Relaxed surfaces of MoTaTe4 (Pmn21)

Miller indices refer to the conventional cell with roughly a = 3.5 Å, b = 13.0 Å, c = 13.7 Å. A slab's termination, or an adsorbate's site, needn't be the most stable one. Unless it was free, the lattice is the bulk crystal's, which may come from another functional.

A (001) slab (4 Mo, 4 Ta and 16 Te atoms), relaxed in r2SCAN+D4 with the first 8 atoms held:
24
Lattice="3.5528 0 0 0 13.0196 0 0 0 25.8608" pbc="T T F"
Te 1.776 2.065 10.91
Te 1.776 8.604 10.938
Te 0 5.342 11.609
Te 0 11.954 11.576
Te 0 2.122 14.252
Te 0 8.752 14.276
Te 1.776 5.391 14.931
Te 1.776 11.869 14.94
Te 1.776 10.925 7.444
Te 1.776 4.24 7.477
Te 0 1.147 8.082
Te 0 7.625 8.102
Ta 0 10.239 9.447
Mo 0 3.651 9.452
Ta 1.776 6 9.611
Mo 1.776 12.592 9.627
Ta 1.776 2.788 16.242
Mo 1.776 9.375 16.233
Mo 0 0.432 16.404
Ta 0 7.03 16.41
Te 0 4.412 17.759
Te 0 10.95 17.778
Te 1.776 1.026 18.377
Te 1.776 7.707 18.417

A (122) slab (16 Mo, 16 Ta and 64 Te atoms), relaxed in r2SCAN+D4 with the first 28 atoms held:
96
Lattice="14.8325 0 0 3.4041 14.966 0 0 0 27.044" pbc="T T F"
Ta 2.711 3.199 11.931
Mo 10.196 3.186 11.966
Ta 7.278 2.838 12.281
Mo 14.636 2.854 12.253
Te 14.324 0.296 13.12
Te 7.013 0.251 13.162
Te 9.616 11.518 13.212
Te 17.006 11.549 13.21
Mo 7.37 9.846 13.323
Ta 14.727 9.857 13.293
Te 3.292 0.871 13.439
Te 13.215 12.148 13.435
Te 10.737 0.872 13.456
Te 5.888 12.157 13.493
Te 5 3.88 13.617
Te 12.39 3.86 13.593
Te 13.291 7.537 13.593
Te 5.98 7.534 13.655
Ta 4.463 9.827 13.795
Mo 11.81 9.845 13.762
Te 8.791 4.441 13.924
Te 1.285 4.491 13.893
Te 2.179 8.151 13.882
Te 9.567 8.165 13.871
Ta 1.009 1.899 14.765
Mo 8.494 1.886 14.801
Ta 5.576 1.538 15.116
Mo 12.934 1.554 15.088
Te 3.008 3.593 7.301
Te 10.694 3.689 7.366
Te 14.213 4.441 7.877
Te 6.856 4.801 7.982
Ta 4.523 4.212 9.376
Mo 1.591 4.035 9.515
Ta 9.166 4.082 9.535
Te 4.017 11.836 9.496
Mo 12.065 4.152 9.558
Te 11.368 12.24 9.69
Te 7.762 13.101 9.991
Te 14.95 13.098 9.962
Te 8.692 1.545 10.251
Te 1.167 1.556 10.255
Te 5.017 1.911 10.537
Te 12.427 1.852 10.611
Te 15.043 8.854 10.638
Te 7.752 8.833 10.742
Ta 16.483 11.077 10.696
Te 14.299 5.251 10.799
Mo 9.187 11.037 10.784
Te 6.883 5.287 10.862
Te 4.065 9.282 10.921
Te 11.454 9.358 10.903
Te 3.08 5.797 10.973
Ta 6.308 11.111 11.046
Mo 13.557 11.106 11.047
Te 10.623 5.751 11.108
Te 15.918 13.934 15.918
Te 7.861 10.328 16.041
Te 15.263 10.362 16.015
Te 8.612 13.879 16.04
Mo 5.672 8.59 16.124
Ta 13.011 8.667 16.122
Te 11.469 10.922 16.226
Te 4.817 14.404 16.16
Te 12.238 14.431 16.211
Te 4.154 10.866 16.349
Te 3.263 2.773 16.539
Te 10.683 2.822 16.477
Te 4.284 6.263 16.525
Te 11.599 6.313 16.462
Te 7.899 6.768 16.533
Mo 10.104 8.626 16.545
Te 15.25 6.767 16.563
Ta 2.729 8.578 16.563
Te 7.127 3.129 16.84
Te 14.432 3.145 16.836
Mo 11.074 0.517 17.505
Mo 6.701 0.64 17.519
Ta 13.962 0.606 17.519
Ta 3.776 0.462 17.671
Ta 11.459 7.51 18.835
Mo 3.815 7.343 18.862
Mo 8.279 7.509 18.936
Te 5.961 9.12 18.953
Te 13.395 9.465 19.008
Te 4.844 14.805 19.047
Te 8.915 0.123 19.141
Ta 15.261 7.358 19.088
Te 9.754 9.687 19.088
Te 2.205 9.484 19.192
Te 12.442 1.035 19.686
Te 5.294 1.088 19.741
Te 2.284 5.487 19.91
Te 9.736 5.642 19.976
Te 6.094 6.259 20.035
Te 13.338 5.73 20.081

A (120) slab (16 Mo, 16 Ta and 64 Te atoms), relaxed in r2SCAN+D4:
96
Lattice="13.6043 0 0 0 14.8325 0 0 0 27.9126" pbc="T T F"
Te 1.696 14.327 7.144
Te 1.626 6.629 7.158
Te 0.31 10.484 7.215
Te 0.686 3.108 7.276
Te 6.634 8.245 8.631
Te 5.234 12.121 8.623
Te 6.183 0.896 8.73
Te 5.224 4.435 8.701
Ta 0.227 12.815 8.739
Mo 0.324 0.926 8.931
Mo 0.222 5.246 8.914
Ta 0.281 8.153 8.899
Te 12.227 3.036 9.512
Te 12.178 10.442 9.533
Te 11.734 14.268 9.504
Te 11.726 6.705 9.617
Ta 6.783 10.588 10.119
Mo 6.775 3.048 10.313
Ta 6.718 5.939 10.352
Mo 6.668 13.534 10.374
Te 2.23 1.377 10.641
Te 2.259 8.671 10.613
Te 1.824 12.341 10.763
Te 8.325 0.815 10.934
Te 1.824 4.906 10.856
Te 8.869 12.028 10.91
Te 8.887 4.465 11.03
Te 8.395 8.225 10.962
Mo 0.058 7.177 11.544
Ta 0.073 14.645 11.553
Mo 0.217 2.761 11.908
Ta 0.258 10.084 11.889
Te 4.787 6.416 12.123
Te 4.789 13.948 12.121
Te 5.259 10.118 12.189
Te 5.252 2.681 12.308
Te 11.632 1.268 12.611
Te 11.672 8.617 12.624
Te 12.262 4.959 12.671
Te 12.246 12.337 12.651
Mo 6.968 4.92 12.971
Ta 6.937 12.394 12.978
Mo 6.78 0.509 13.374
Ta 6.761 7.869 13.353
Te 2.116 3.013 13.842
Te 1.553 6.667 13.82
Te 1.599 14.102 13.841
Te 2.163 10.361 13.863
Te 8.965 13.833 14.049
Te 8.355 2.694 14.093
Te 8.918 6.349 14.071
Te 8.402 10.091 14.071
Mo 13.582 8.852 14.539
Ta 13.563 1.492 14.559
Mo 0.166 4.442 14.941
Ta 0.135 11.799 14.935
Te 5.46 4.402 15.242
Te 4.869 0.745 15.288
Te 4.83 8.093 15.302
Te 5.444 11.857 15.262
Te 12.054 6.681 15.604
Te 12.062 14.076 15.723
Te 11.589 2.945 15.79
Te 11.591 10.246 15.792
Mo 7.019 6.6 16.004
Ta 7.06 14.11 16.024
Mo 6.86 2.185 16.369
Ta 6.875 9.549 16.36
Te 2.085 4.896 16.883
Te 1.593 1.137 16.95
Te 1.523 8.546 16.979
Te 2.067 12.165 17.002
Te 8.626 4.455 17.056
Te 8.627 11.853 17.149
Te 9.061 0.69 17.3
Te 9.032 7.984 17.272
Mo 13.471 10.66 17.539
Ta 13.52 3.423 17.56
Mo 13.577 6.313 17.599
Ta 13.585 13.605 17.793
Te 4.924 2.656 18.295
Te 5.425 6.325 18.401
Te 4.932 9.926 18.408
Te 5.376 13.752 18.379
Ta 7.083 1.208 19.014
Mo 7.024 4.115 18.998
Mo 7.126 8.435 18.982
Te 12.026 4.926 19.211
Te 12.985 8.465 19.183
Ta 7.03 11.378 19.173
Te 13.437 1.116 19.282
Te 12.036 12.072 19.29
Te 7.488 6.254 20.636
Te 7.112 13.71 20.698
Te 8.429 2.732 20.755
Te 8.498 9.867 20.768

A (010) slab (4 Mo, 4 Ta and 16 Te atoms), relaxed in r2SCAN+D4:
24
Lattice="3.5528 0 0 0 13.6043 0 0 0 30.1578" pbc="T T F"
Te 1.776 0.974 7.244
Ta 0 13.549 9.113
Te 1.776 11.481 9.699
Te 1.776 5.654 10.366
Te 0 2.008 10.853
Mo 1.776 13.598 11.462
Ta 0 6.708 12.236
Te 1.776 8.743 12.822
Te 0 12.131 13.038
Te 1.776 1.275 13.969
Te 0 4.645 13.983
Mo 1.776 6.631 14.607
Mo 0 13.433 15.551
Te 0 8.078 16.189
Te 1.776 11.448 16.174
Te 1.776 5.329 17.119
Te 0 1.941 17.336
Ta 1.776 13.511 17.922
Mo 0 6.796 18.695
Te 1.776 8.81 19.304
Te 0 12.456 19.792
Te 0 4.679 20.459
Ta 1.776 6.747 21.044
Te 0 7.776 22.914

A (011) slab (8 Mo, 8 Ta and 32 Te atoms), relaxed in r2SCAN+D4 with the first 32 atoms held:
48
Lattice="3.5528 0 0 0 18.8305 0 0 0 36.2164" pbc="T T F"
Te 1.776 4.056 12.223
Ta 1.776 10.933 12.44
Te 1.776 8.194 12.676
Te 1.776 18.781 12.978
Ta 0 2.162 13.114
Te 1.776 13.675 13.417
Te 0 10.971 14.655
Mo 1.776 3.656 14.942
Te 0 5.823 15.063
Te 0 16.472 15.392
Ta 0 13.729 15.625
Te 0 1.806 15.839
Te 1.776 8.458 16.856
Mo 1.776 15.478 17.194
Te 1.776 12.742 17.475
Te 1.776 4.451 17.641
Mo 0 6.614 17.77
Te 1.776 18.147 18.103
Te 0 15.512 19.36
Ta 1.776 8.105 19.586
Te 0 10.308 19.737
Te 0 2.077 19.993
Mo 0 18.173 20.273
Te 0 6.213 20.491
Te 1.776 13.058 21.629
Ta 1.776 1.104 21.846
Te 1.776 17.196 22.082
Te 1.776 8.953 22.384
Ta 0 11.164 22.52
Te 1.776 3.846 22.823
Te 0 1.142 24.061
Mo 1.776 12.658 24.348
Te 1.776 18.049 7.409
Te 1.776 14.298 7.994
Mo 0 16.318 8.494
Te 1.776 8.548 8.907
Ta 1.776 17.929 10.215
Te 0 1.315 10.287
Te 0 11.877 10.548
Mo 0 9.187 10.884
Te 0 16.052 11.176
Te 0 6.695 24.876
Te 0 14.672 24.887
Ta 0 3.917 25.003
Te 0 10.869 25.326
Mo 1.776 5.624 26.621
Te 1.776 2.928 26.882
Te 0 6.226 28.606

A (012) slab (8 Mo, 8 Ta and 32 Te atoms), relaxed in r2SCAN+D4 with the first 25 atoms held:
48
Lattice="3.5528 0 0 0 29.3789 0 0 0 30.0197" pbc="T T F"
Mo 1.776 19.46 12.102
Te 1.776 24.622 12.378
Te 0 2.728 12.492
Mo 0 5.541 12.505
Ta 1.776 7.713 13.431
Te 1.776 10.624 13.479
Te 0 17.995 13.545
Mo 0 23.168 13.834
Te 1.776 21.078 14.404
Te 1.776 5.194 14.532
Te 0 13.906 14.454
Te 0 27.297 14.515
Ta 1.776 25.162 15.078
Te 1.776 1.13 15.427
Te 0 8.459 15.517
Ta 0 11.382 15.553
Mo 1.776 13.541 16.479
Te 1.776 16.361 16.486
Te 0 23.659 16.541
Ta 0 28.999 16.877
Te 0 19.581 17.393
Te 1.776 26.861 17.457
Te 0 3.713 17.552
Te 1.776 11.039 17.622
Mo 1.776 1.621 18.131
Te 1.776 27.997 7.722
Te 0 2.356 8.444
Te 1.776 18.941 9.388
Ta 0 29.231 9.469
Te 1.776 4.829 10.415
Mo 1.776 1.981 10.499
Ta 0 17.434 10.908
Te 1.776 15.288 10.984
Te 0 8.024 11.336
Te 0 21.573 11.481
Te 1.776 28.803 11.551
Te 1.776 6.81 18.398
Mo 0 17.071 18.491
Te 0 14.23 18.577
Ta 1.776 19.218 19.485
Te 0 0.171 19.591
Mo 0 5.311 19.852
Te 1.776 3.209 20.491
Te 1.776 16.727 20.55
Ta 1.776 7.34 21.045
Te 0 9.481 21.031
Te 0 20.49 21.207
Te 0 5.824 22.563

A (013) slab (12 Mo, 12 Ta and 48 Te atoms), relaxed in r2SCAN+D4 with the first 43 atoms held:
72
Lattice="3.5528 0 0 0 41.3603 0 0 0 31.0507" pbc="T T F"
Te 1.776 21.003 11.732
Te 1.776 11.523 12.095
Ta 1.776 15.662 12.166
Te 1.776 31.126 12.459
Mo 0 37.236 12.481
Te 1.776 1.047 12.703
Te 0 34.451 12.878
Ta 1.776 39.52 13.08
Te 0 4.436 13.19
Ta 0 19.721 13.387
Te 0 23.868 13.458
Te 0 14.389 13.832
Te 1.776 27.03 13.857
Te 1.776 17.69 14.272
Mo 1.776 21.883 14.336
Te 1.776 37.189 14.536
Ta 0 2.099 14.645
Te 1.776 7.161 14.842
Te 0 40.562 15.036
Mo 1.776 4.37 15.246
Te 0 10.478 15.27
Mo 0 25.804 15.509
Te 0 29.988 15.581
Te 0 20.643 15.976
Te 1.776 33.298 16.015
Te 1.776 23.819 16.377
Ta 1.776 27.957 16.449
Te 1.776 2.061 16.742
Mo 0 8.171 16.763
Te 1.776 13.342 16.986
Te 0 5.386 17.16
Ta 1.776 10.455 17.363
Te 0 16.731 17.473
Ta 0 32.016 17.669
Te 0 36.163 17.741
Te 0 26.684 18.115
Te 1.776 39.325 18.139
Te 1.776 29.985 18.555
Mo 1.776 34.178 18.618
Te 1.776 8.124 18.819
Ta 0 14.394 18.927
Te 1.776 19.456 19.125
Te 0 11.497 19.318
Te 1.776 8.656 7.494
Te 1.776 29.677 8.815
Te 0 33.495 8.91
Te 0 11.563 9.145
Ta 0 7.392 9.222
Te 1.776 5.28 9.589
Te 1.776 14.699 9.572
Mo 1.776 9.581 10.099
Ta 0 31.189 10.329
Te 1.776 36.245 10.509
Mo 1.776 33.449 11
Te 0 39.525 10.963
Mo 0 13.495 11.245
Te 0 17.69 11.267
Te 0 8.319 11.754
Mo 1.776 16.671 19.529
Te 0 22.844 19.566
Mo 0 38.065 19.796
Te 0 1.001 20.333
Te 0 32.954 20.274
Te 1.776 36.079 20.732
Ta 1.776 40.247 20.675
Te 1.776 14.383 21.047
Mo 0 20.481 20.991
Te 0 17.676 21.495
Ta 1.776 22.744 21.685
Te 0 38.976 22.403
Te 1.776 20.422 23.077
Te 0 24.225 23.231

A (121) slab (16 Mo, 16 Ta and 64 Te atoms), relaxed in r2SCAN+D4 with the first 40 atoms held:
96
Lattice="14.0606 0 0 -1.7955 14.7234 0 0 0 27.005" pbc="T T F"
Te 12.792 6.815 11.34
Te 11.922 14.206 11.333
Te -0.175 3.323 11.431
Te -1.042 10.598 11.486
Ta 11.813 1.546 11.757
Mo 4.513 5.221 11.813
Mo 10.918 8.849 11.789
Ta 3.612 12.652 11.776
Mo 4.785 0.782 12.162
Mo 11.543 4.453 12.219
Ta 3.885 8.084 12.192
Ta 10.642 11.745 12.255
Te 9.444 2.704 12.522
Te 8.569 9.963 12.583
Te 9.66 6.483 12.667
Te 8.754 13.815 12.68
Te 5.762 3.163 13.269
Te 4.891 10.502 13.289
Te 5.091 14.268 13.435
Te 2.437 0.81 13.53
Te 5.957 6.813 13.475
Te 1.516 8.063 13.58
Te 2.63 4.447 13.742
Te 1.724 11.836 13.725
Te 12.819 1.088 14.373
Te 11.894 8.42 14.38
Te 12.988 4.928 14.471
Te 12.121 12.204 14.526
Ta 10.915 3.152 14.797
Mo 10.02 10.454 14.829
Ta 2.714 14.257 14.815
Mo 3.615 6.826 14.853
Mo 3.888 2.387 15.201
Ta 2.987 9.689 15.232
Mo 10.645 6.058 15.259
Ta 9.745 13.35 15.295
Te 8.546 4.31 15.562
Te 7.671 11.568 15.623
Te 9.652 0.697 15.72
Te 8.763 8.088 15.707
Te 3.151 12.303 7.15
Te 4.142 4.674 7.203
Te 5.442 1.287 7.531
Te 4.936 8.629 7.57
Te 11.675 12.33 7.614
Te 12.899 5.068 7.684
Te 0.38 1.634 7.946
Te -0.47 8.785 7.993
Mo 11.809 7.153 9.045
Ta 4.371 10.919 9.041
Ta 10.919 14.633 8.961
Mo 5.249 3.429 9.234
Ta 4.809 6.293 9.236
Mo 3.855 13.814 9.235
Mo 12.457 2.799 9.302
Ta 11.593 10.015 9.286
Te 10.357 1.059 9.355
Te 9.485 8.314 9.449
Te 10.477 4.702 9.547
Te 9.51 12.029 9.549
Te 6.81 1.37 10.262
Te 5.956 8.733 10.318
Te 6.017 12.572 10.335
Te 2.424 6.482 10.433
Te 1.53 13.951 10.429
Te 6.906 5.091 10.465
Te 2.428 10.173 10.638
Te 3.274 2.799 10.718
Te 5.12 4.812 16.298
Te 4.192 12.169 16.366
Te 1.498 2.519 16.542
Te 5.973 1.132 16.578
Te 5.075 8.388 16.579
Te 0.579 9.771 16.681
Te 0.652 13.606 16.701
Te 1.575 6.247 16.752
Te 12.061 2.871 17.484
Te 11.069 10.198 17.505
Te 12.084 6.586 17.595
Te 11.188 13.843 17.707
Ta 3.591 1.324 17.781
Mo 3.142 4.195 17.776
Ta 9.979 4.88 17.759
Mo 2.748 8.526 17.77
Mo 9.091 12.101 17.753
Mo 9.757 7.741 18
Ta 2.249 11.412 17.96
Ta 10.633 0.279 18.101
Te 7.969 6.11 19.04
Te 7.111 13.269 19.103
Te 8.616 9.822 19.342
Te 1.688 13.706 19.431
Te 9.913 2.579 19.46
Te 2.939 6.334 19.479
Te 4.234 2.946 19.818
Te 3.48 10.035 19.848
